Relaxed surfaces of ZrMoSb4 (Cm)

Miller indices refer to the conventional cell with roughly a = 10.4 Å, b = 3.7 Å, c = 8.5 Å, beta = 119.7°. A slab's termination, or an adsorbate's site, needn't be the most stable one. Unless it was free, the lattice is the bulk crystal's, which may come from another functional.

A (20-1) slab (2 Mo, 8 Sb and 2 Zr atoms), relaxed in r2SCAN with the first 6 atoms held:
12
Lattice="3.6664 0 0 1.8332 7.4771 0 0 0 23.1971" pbc="T T F"
Mo 1.833 3.674 9.602
Sb 3.666 5.691 10.22
Sb 3.666 1.693 10.576
Sb 1.833 3.511 12.621
Sb 3.666 6.567 12.915
Zr 3.666 1.328 13.574
Sb 3.667 2.914 7.559
Sb 1.834 5.881 7.704
Zr 1.834 0.689 8.453
Mo 3.666 4.337 14.538
Sb 1.833 6.281 15.396
Sb 1.833 2.563 15.707

A (20-1) slab (2 Mo, 8 Sb and 2 Zr atoms), relaxed in r2SCAN with the first 6 atoms held:
12
Lattice="3.6664 0 0 1.8332 7.4771 0 0 0 23.1971" pbc="T T F"
Sb 3.667 2.914 6.309
Sb 1.834 5.881 6.454
Zr 1.834 0.689 7.203
Mo 1.833 3.674 8.352
Sb 3.666 5.691 8.97
Sb 3.666 1.693 9.326
Sb 1.834 3.486 11.274
Sb 3.667 6.677 11.79
Zr 3.667 1.419 12.411
Mo 3.667 4.361 13.245
Sb 1.834 6.276 14.183
Sb 1.834 2.664 14.505

A (20-1) slab (2 Mo, 8 Sb and 2 Zr atoms), relaxed in r2SCAN with the first 6 atoms held:
12
Lattice="3.6664 0 0 1.8332 7.4771 0 0 0 23.1971" pbc="T T F"
Sb 1.833 2.563 6.24
Sb 1.833 6.281 6.551
Mo 3.666 4.337 7.409
Zr 3.666 1.328 8.373
Sb 3.666 6.567 9.033
Sb 1.833 3.511 9.326
Sb 3.666 1.622 11.365
Sb 3.666 5.68 11.875
Mo 1.833 3.616 12.31
Zr 1.834 0.663 13.516
Sb 1.834 5.819 14.323
Sb 3.667 2.885 14.365

A (20-1) slab with H added as an adsorbate (1 H, 4 Mo, 16 Sb and 4 Zr atoms), relaxed in r2SCAN with the first 12 atoms held:
25
Lattice="7.3329 0 0 1.8332 7.4771 0 0 0 23.1971" pbc="T T F"
Sb 3.667 2.914 6.309
Sb 7.333 2.914 6.309
Sb 1.834 5.881 6.454
Sb 5.5 5.881 6.454
Zr 1.834 0.689 7.203
Zr 5.5 0.689 7.203
Mo 1.833 3.674 8.352
Mo 5.5 3.674 8.352
Sb 3.666 5.691 8.97
Sb 7.333 5.691 8.97
Sb 3.666 1.693 9.326
Sb 7.333 1.693 9.326
Sb 1.841 3.491 11.297
Sb 5.489 3.488 11.293
Sb 3.68 6.704 11.771
Sb 7.31 6.667 11.804
Zr 7.328 1.407 12.367
Zr 3.668 1.436 12.459
Mo 7.325 4.342 13.291
Mo 3.668 4.405 13.263
Sb 1.803 6.316 14.138
Sb 5.528 6.303 14.174
Sb 1.793 2.63 14.521
Sb 5.532 2.629 14.521
H 3.68 4.372 14.972

A (20-1) slab with H added as an adsorbate (1 H, 4 Mo, 16 Sb and 4 Zr atoms), relaxed in r2SCAN with the first 12 atoms held:
25
Lattice="7.3329 0 0 1.8332 7.4771 0 0 0 23.1971" pbc="T T F"
Sb 3.667 2.914 6.309
Sb 7.333 2.914 6.309
Sb 1.834 5.881 6.454
Sb 5.5 5.881 6.454
Zr 1.834 0.689 7.203
Zr 5.5 0.689 7.203
Mo 1.833 3.674 8.352
Mo 5.5 3.674 8.352
Sb 3.666 5.691 8.97
Sb 7.333 5.691 8.97
Sb 3.666 1.693 9.326
Sb 7.333 1.693 9.326
Sb 1.823 3.517 11.27
Sb 5.5 3.476 11.262
Sb 3.661 6.664 11.738
Sb 7.324 6.717 11.772
Zr 3.625 1.435 12.421
Zr 7.364 1.429 12.429
Mo 3.686 4.37 13.218
Mo 7.302 4.38 13.224
H 1.828 1.38 13.475
Sb 1.833 6.268 14.18
Sb 5.492 6.297 14.155
Sb 5.496 2.68 14.515
Sb 1.828 2.919 14.72

A (20-1) slab with S added as an adsorbate (4 Mo, 1 S, 16 Sb and 4 Zr atoms), relaxed in r2SCAN with the first 12 atoms held:
25
Lattice="7.3329 0 0 1.8332 7.4771 0 0 0 23.1971" pbc="T T F"
Sb 1.833 2.563 6.24
Sb 5.5 2.563 6.24
Sb 1.833 6.281 6.551
Sb 5.5 6.281 6.551
Mo 3.666 4.337 7.409
Mo 7.333 4.337 7.409
Zr 3.666 1.328 8.373
Zr 7.333 1.328 8.373
Sb 3.666 6.567 9.033
Sb 7.333 6.567 9.033
Sb 1.833 3.511 9.326
Sb 5.5 3.511 9.326
Sb 3.654 1.615 11.411
Sb 7.356 1.587 11.365
Sb 7.336 5.716 11.832
Sb 3.692 5.683 11.856
Mo 1.794 3.647 12.302
Mo 5.55 3.595 12.251
Zr 1.859 0.644 13.582
Zr 5.477 0.687 13.565
Sb 7.321 2.907 14.33
Sb 5.642 5.646 14.314
Sb 3.65 3.396 14.401
Sb 1.81 5.946 14.351
S 3.654 1.065 15.363

A (20-1) slab with S added as an adsorbate (4 Mo, 1 S, 16 Sb and 4 Zr atoms), relaxed in r2SCAN with the first 12 atoms held:
25
Lattice="7.3329 0 0 1.8332 7.4771 0 0 0 23.1971" pbc="T T F"
Sb 3.667 2.914 6.309
Sb 7.333 2.914 6.309
Sb 1.834 5.881 6.454
Sb 5.5 5.881 6.454
Zr 1.834 0.689 7.203
Zr 5.5 0.689 7.203
Mo 1.833 3.674 8.352
Mo 5.5 3.674 8.352
Sb 3.666 5.691 8.97
Sb 7.333 5.691 8.97
Sb 3.666 1.693 9.326
Sb 7.333 1.693 9.326
Sb 1.852 3.472 11.283
Sb 5.476 3.467 11.279
Sb 7.311 6.659 11.704
Sb 3.675 6.656 11.792
Zr 7.333 1.402 12.373
Zr 3.662 1.403 12.492
Mo 3.668 4.349 13.226
Mo 7.324 4.368 13.295
Sb 1.777 6.29 14.2
Sb 5.562 6.277 14.246
Sb 1.774 2.61 14.507
Sb 5.55 2.604 14.521
S 3.658 5.205 15.554

A (20-1) slab (4 Mo, 16 Sb and 4 Zr atoms), relaxed in r2SCAN with the first 12 atoms held:
24
Lattice="7.3329 0 0 1.8332 7.4771 0 0 0 23.1971" pbc="T T F"
Sb 1.833 2.563 6.24
Sb 5.5 2.563 6.24
Sb 1.833 6.281 6.551
Sb 5.5 6.281 6.551
Mo 3.666 4.337 7.409
Mo 7.333 4.337 7.409
Zr 3.666 1.328 8.373
Zr 7.333 1.328 8.373
Sb 3.666 6.567 9.033
Sb 7.333 6.567 9.033
Sb 1.833 3.511 9.326
Sb 5.5 3.511 9.326
Sb 3.668 1.628 11.363
Sb 7.334 1.627 11.363
Sb 3.669 5.69 11.876
Sb 7.332 5.691 11.876
Mo 1.834 3.622 12.309
Mo 5.502 3.621 12.307
Zr 1.833 0.671 13.514
Zr 5.501 0.671 13.515
Sb 1.838 5.83 14.314
Sb 5.503 5.825 14.317
Sb 3.669 2.891 14.363
Sb 7.334 2.891 14.366
